Relaxed structures: amorphous Hf50Sc50 oxide

A learned potential made each cell by melting and quenching, and DFT then relaxed it at 0 K.

A cell of the glass, with its volume free (Hf18O63Sc18), relaxed in r2SCAN+rVV10:
99
Lattice="10.6627 0 0 0 10.6627 0 0 0 10.6627" pbc="T T T"
O 5.827 3.981 0.096
O 5.775 0.567 0.428
O 2.79 1.385 0.36
O 8.456 10.627 0.401
O 2.932 4.328 0.467
O 8.648 2.536 0.605
Hf 7.498 6.524 0.716
Sc 6.639 2.363 0.797
O 0.494 3.349 0.789
O 3.203 9.575 0.831
O 0.193 0.568 0.932
Sc 4.512 5.565 0.891
Sc 1.948 7.694 0.963
Hf 9.781 9.285 1.197
O 8.964 5.198 1.264
O 6.375 8.515 1.456
Hf 2.001 0.306 1.869
O 1.027 6.053 1.885
Sc 10.04 2.182 2.037
O 3.658 7.252 2.104
O 6.266 5.921 2.214
Hf 1.974 4.175 2.262
O 8.766 7.559 2.268
O 0.934 9.057 2.261
Sc 4.521 9.087 2.461
O 3.965 4.69 2.643
O 6.314 2.704 2.737
O 2.254 2.226 2.784
Hf 9.954 5.925 2.912
O 8.964 9.879 3.213
O 10.515 3.899 3.288
O 6.192 10.334 3.319
Hf 7.291 8.645 3.382
O 3.172 10.328 3.423
O 8.747 1.9 3.648
Sc 6.479 4.528 3.619
O 0.668 0.575 3.794
Hf 3.897 6.271 3.944
O 8.343 5.23 4.105
O 5.224 7.972 4.109
Hf 6.479 1.403 4.261
O 2.099 5.118 4.257
Sc 1.232 9.229 4.294
Sc 2.636 1.404 4.539
O 10.613 7.108 4.512
O 2.487 7.804 4.682
Hf 9.545 0.43 4.871
O 5.116 4.875 4.949
Hf 9.234 3.586 4.958
O 4.758 1.662 5.203
O 7.743 8.441 5.304
O 7.325 2.986 5.498
Hf 1.43 6.231 5.833
O 10.461 9.547 5.843
O 7.626 0.459 5.878
O 2.349 10.364 5.925
O 10.226 2.039 5.954
Sc 4.021 8.493 6.038
O 10.414 4.753 6.118
O 3.561 6.322 6.071
Sc 9.479 7.766 6.079
O 2.645 2.625 6.208
O 5.154 10.135 6.544
Hf 3.975 4.365 6.576
Sc 3.709 0.856 7.002
Hf 6.9 9.172 7.018
Sc 0.796 3.223 7.174
O 5.616 7.671 7.187
O 1.984 4.92 7.269
O 0.387 7.438 7.348
Hf 6.637 1.869 7.373
O 5.662 3.622 7.363
Sc 1.256 9.555 7.604
O 2.934 8.377 7.727
O 8.462 8.028 7.789
O 4.976 1.347 8.478
O 4.219 5.249 8.487
O 7.406 10.598 8.525
O 2.535 0.248 8.612
O 10.608 0.068 8.737
O 7.617 2.669 8.839
O 2.107 3.01 8.801
Sc 4.385 7.405 8.8
O 10.238 2.673 8.892
Sc 6.285 4.709 9.001
Sc 9.813 7.204 9.112
Sc 8.985 1.035 9.37
Hf 2.288 4.962 9.365
O 0.299 5.466 9.499
O 8.23 5.519 9.518
O 5.127 9.212 9.464
Sc 1.207 1.537 9.737
Hf 4.063 0.234 9.982
O 5.857 6.529 10.143
Hf 9.61 4.108 10.233
O 2.996 6.757 10.197
Hf 6.857 9.572 10.42
O 8.397 8.149 10.47
O 0.277 8.264 10.501

A cell of the glass, with its volume free (Hf18O63Sc18), relaxed in r2SCAN+rVV10:
99
Lattice="10.6364 0 0 0 10.6364 0 0 0 10.6364" pbc="T T T"
O 2.304 7.247 0.041
Hf 4.426 6.053 0.238
O 7.787 1.246 0.428
O 5.202 1.42 0.447
Hf 9.413 0.069 0.567
Sc 8.292 7.749 0.637
O 0.064 4.461 0.703
O 3.175 10.483 0.832
O 8.069 3.868 0.938
O 5.391 4.311 0.929
O 10.405 1.715 1.047
O 6.506 6.81 1.028
O 2.76 4.873 1.249
O 5.997 9.607 1.369
Hf 2.577 8.648 1.476
O 0.751 9.833 1.607
Sc 0.879 6.005 1.699
O 9.846 7.134 1.742
Sc 1.575 1.156 1.781
O 4.071 7.268 1.768
O 8.74 9.464 2.11
Sc 9.79 3.222 2.231
Sc 6.901 5.141 2.247
Sc 4.844 0.501 2.272
Sc 3.882 3.846 2.634
Hf 5.654 8.13 2.665
O 3.377 1.895 2.841
O 1.54 7.608 2.881
Hf 10.358 8.629 3.193
O 3.966 9.429 3.179
O 6.281 1.217 3.434
O 8.433 4.427 3.36
O 8.801 1.9 3.517
O 0.796 2.075 3.454
O 5.707 4.118 3.587
O 0.475 5.273 3.58
O 6.48 6.579 3.627
Sc 7.932 10.614 3.77
O 6.67 9.137 4.124
O 10.152 10.309 4.225
Sc 7.122 2.813 4.271
O 3.127 4.458 4.347
O 3.765 7.027 4.381
O 9.2 7.507 4.435
Hf 9.352 5.507 4.772
Hf 1.978 6.157 4.847
Sc 2.601 1.984 4.867
Hf 10.161 1.576 5.09
Sc 5.22 5.746 5.094
Hf 3.709 8.948 5.248
O 2.405 0.006 5.441
O 1.648 8.179 5.412
Sc 7.377 7.885 5.538
O 8.28 0.468 5.777
O 9.309 3.546 5.808
O 7.586 5.814 5.766
O 1.075 2.763 5.893
O 5.431 7.588 6.036
O 0.236 5.927 6.15
O 6.71 2.609 6.191
O 5.059 10.205 6.231
O 4.012 2.335 6.253
O 2.756 5.621 6.785
O 5.429 4.839 6.918
Hf 1.268 9.567 6.938
O 10.603 0.626 6.951
O 9.894 8.727 6.995
Hf 5.602 1.229 7.135
Sc 7.416 4.283 7.111
Hf 0.304 4.109 7.235
O 3.273 8.494 7.283
O 7.351 8.776 7.401
Hf 3.791 3.899 7.53
Hf 8.693 10.334 7.617
O 9.157 5.188 7.82
Sc 5.326 8.593 7.785
Hf 10.085 7.013 8.088
O 1.955 3.202 8.223
O 2.226 0.197 8.444
O 7.197 0.867 8.42
Hf 2.677 6.911 8.507
O 1.098 8.144 8.472
O 4.75 2.415 8.742
Sc 0.693 1.474 8.789
O 0.899 5.595 8.771
O 10.171 3.125 8.886
O 4.962 10.287 8.94
O 7.258 3.938 9.09
O 10.033 0.079 9.314
O 3.487 5.008 9.342
O 4.641 7.289 9.266
Hf 3.589 0.917 9.747
O 9.088 6.713 9.795
Sc 9.126 4.599 9.851
Sc 1.754 4.088 10.131
O 8.142 9.338 10.103
Sc 6.522 10.469 10.244
O 2.085 2.099 10.57
Hf 6.581 2.882 10.574

A cell of the glass, with its volume free (Hf18O63Sc18), relaxed in r2SCAN+rVV10:
99
Lattice="10.5635 0 0 0 10.5635 0 0 0 10.5635" pbc="T T T"
O 4.384 3.989 0.208
O 8.981 8.152 0.213
O 9.519 3.061 0.497
Sc 3.369 0.211 0.586
O 9.543 5.534 0.627
Sc 0.712 4.451 0.715
O 4.571 6.482 0.936
O 6.401 9.096 1.011
O 9.263 0.133 1.076
O 1.851 6.215 1.073
Hf 5.589 2.554 1.152
O 0.734 8.531 1.346
O 7.348 1.583 1.624
O 7.253 4.098 1.556
O 2.232 3.509 1.713
Hf 8.898 7.052 1.798
O 3.64 9.014 1.765
Hf 3.53 5.069 2.006
O 1.813 0.454 2.059
O 4.537 1.08 2.051
Hf 5.273 7.904 2.198
Hf 10.556 10.128 2.381
Hf 8.796 2.905 2.468
Sc 7.302 10.309 2.488
O 4.938 3.76 2.741
O 7.153 6.766 2.71
O 0.018 3.809 2.937
Sc 1.47 7.426 2.886
O 8.741 8.903 2.914
Sc 1.455 2.206 3.085
O 10.019 1.362 3.402
Sc 6.393 5.001 3.384
O 4.689 6.327 3.412
O 10.161 6.55 3.4
Sc 3.704 10.322 3.473
O 5.659 9.354 3.629
O 2.252 5.748 3.711
O 0.333 8.927 4.03
O 7.962 3.752 4.134
O 2.78 8.474 4.249
O 7.519 0.644 4.258
O 2.017 0.453 4.604
Sc 0.844 4.69 4.643
Sc 9.173 7.907 4.711
O 2.042 3.052 4.823
O 4.573 0.841 5.069
Sc 3.715 6.861 5.098
Sc 9.083 1.26 5.341
O 6.168 5.227 5.434
Sc 6.228 10.198 5.495
Hf 1.423 9.234 5.713
O 7.772 8.814 5.94
Hf 2.95 1.581 5.988
O 8.532 6.206 5.961
O 9.66 3.073 6.073
Hf 7.998 4.243 6.139
O 3.417 5.195 6.127
O 5.039 8.033 6.165
O 10.388 0.032 6.287
O 10.35 8.077 6.431
O 0.622 5.211 6.667
O 2.478 7.713 6.745
O 6.674 2.937 6.848
O 7.788 0.672 6.872
Hf 5.04 4.281 6.893
Sc 6.717 7.18 6.862
O 2.599 10.331 7.056
O 4.36 2.384 7.549
O 5.302 10.323 7.541
O 1.829 2.24 7.609
Hf 9.832 6.485 7.62
Hf 9.071 9.715 7.595
Sc 2.288 5.802 7.83
Sc 0.098 3.229 7.929
Hf 3.944 8.777 7.875
O 6.32 5.407 7.958
Hf 6.242 1.381 8.201
O 8.327 7.789 8.187
O 8.994 4.637 8.273
O 3.87 4.724 8.497
Sc 1.291 0.416 8.649
O 9.997 1.435 8.678
O 5.642 7.889 8.718
O 0.19 9.3 8.889
O 0.669 6.606 8.981
O 3.226 7.132 9.139
O 7.663 10.342 9.191
Hf 3.233 2.901 9.326
O 1.432 4.083 9.378
Sc 5.002 6.039 9.63
O 2.772 9.545 9.559
O 7.127 2.69 9.685
Hf 7.276 8.409 9.914
O 4.793 1.471 9.993
O 2.109 1.456 10.141
Hf 1.514 7.974 10.117
Sc 8.713 1.318 10.241
Hf 8.042 4.553 10.213
O 7.046 6.285 10.366

A cell of the glass, with its volume free (Hf18O63Sc18), relaxed in r2SCAN+rVV10:
99
Lattice="10.7361 0 0 0 10.7361 0 0 0 10.7361" pbc="T T T"
O 8.55 10.051 0.041
O 5.1 2.776 0.179
O 8.071 2.157 0.294
O 8.358 4.714 0.393
O 0.402 8.339 0.62
O 0.606 5.788 0.691
Hf 3.939 4.263 0.825
O 8.505 7.581 0.794
Hf 6.922 9.34 0.947
O 5.668 0.123 1.246
Hf 7.057 6.148 1.197
O 0.095 0.345 1.437
O 2.909 1.213 1.549
O 10.541 3.212 1.476
O 2.577 7.801 1.615
O 5.843 7.754 1.763
Hf 10.155 6.868 1.927
Hf 8.669 3.451 1.95
O 5.582 5.008 2.052
Sc 1.155 1.959 2.291
Sc 1.446 9.385 2.354
O 3.088 4.098 2.643
Hf 4.552 0.785 2.691
O 8.434 1.549 2.697
O 8.554 5.682 2.691
Sc 4.113 7.736 2.819
O 7.746 9.548 2.794
O 3.537 9.772 3.037
O 10.294 8.616 3.085
Sc 9.448 10.601 3.058
O 5.525 2.53 3.229
O 0.403 6.175 3.606
O 0.702 0.389 3.762
Hf 4.805 4.321 3.863
O 1.019 3.059 4.107
O 8.03 3.625 4.052
O 3.672 6.17 4.19
O 5.78 0.242 4.268
Sc 1.814 4.944 4.318
O 1.84 8.569 4.329
Hf 7.187 1.787 4.35
Sc 6.917 9.322 4.574
O 4.968 8.455 4.706
O 3.203 1.072 4.75
Sc 8.152 5.494 4.832
O 7.635 7.455 4.894
Sc 0.079 7.819 4.884
O 8.455 0.288 4.976
O 5.97 5.341 5.176
Hf 3.281 9.714 5.161
Hf 1.176 1.518 5.344
O 3.76 3.72 5.505
O 6.162 2.432 6.03
O 9.731 6.357 6.013
Hf 4.628 6.885 5.983
O 1.604 5.379 6.296
Hf 4.229 1.842 6.449
O 9.8 8.902 6.399
O 1.712 10.426 6.502
O 10.323 1.458 6.596
O 3.13 8.133 6.629
O 7.352 9.514 6.687
O 4.459 10.536 6.848
Hf 8.127 7.553 6.889
Hf 9.041 10.689 7.017
O 2.16 2.34 7.057
Sc 5.989 4.217 7.109
O 7.557 5.564 7.084
O 5.849 7.806 7.418
Sc 2.833 4.358 7.582
O 4.458 5.642 7.618
Sc 0.226 6.081 7.725
O 4.457 3.024 8.052
Hf 2.196 9.204 8.112
Hf 5.959 9.944 8.173
Sc 0.87 1.225 8.259
O 7.53 0.609 8.382
O 7.115 3.537 8.62
O 10.066 4.676 8.73
O 8.979 7.215 8.699
O 0.835 7.895 8.787
O 10.215 10.436 8.76
O 1.775 5.412 9.015
Sc 8.191 5.19 9.103
O 2.314 0.187 9.219
Sc 5.028 7.056 9.244
O 5.112 0.656 9.314
O 3.37 8.273 9.433
Hf 6.589 2.035 9.723
O 0.088 2.23 9.662
O 6.144 8.804 9.808
Sc 9.752 8.635 9.93
O 6.477 6.005 10.036
Sc 3.503 1.443 10.303
Sc 0.558 4.094 10.255
O 2.489 3.258 10.538
Hf 1.978 7.066 10.494
Sc 9.661 0.964 10.65
O 3.77 6.007 10.691
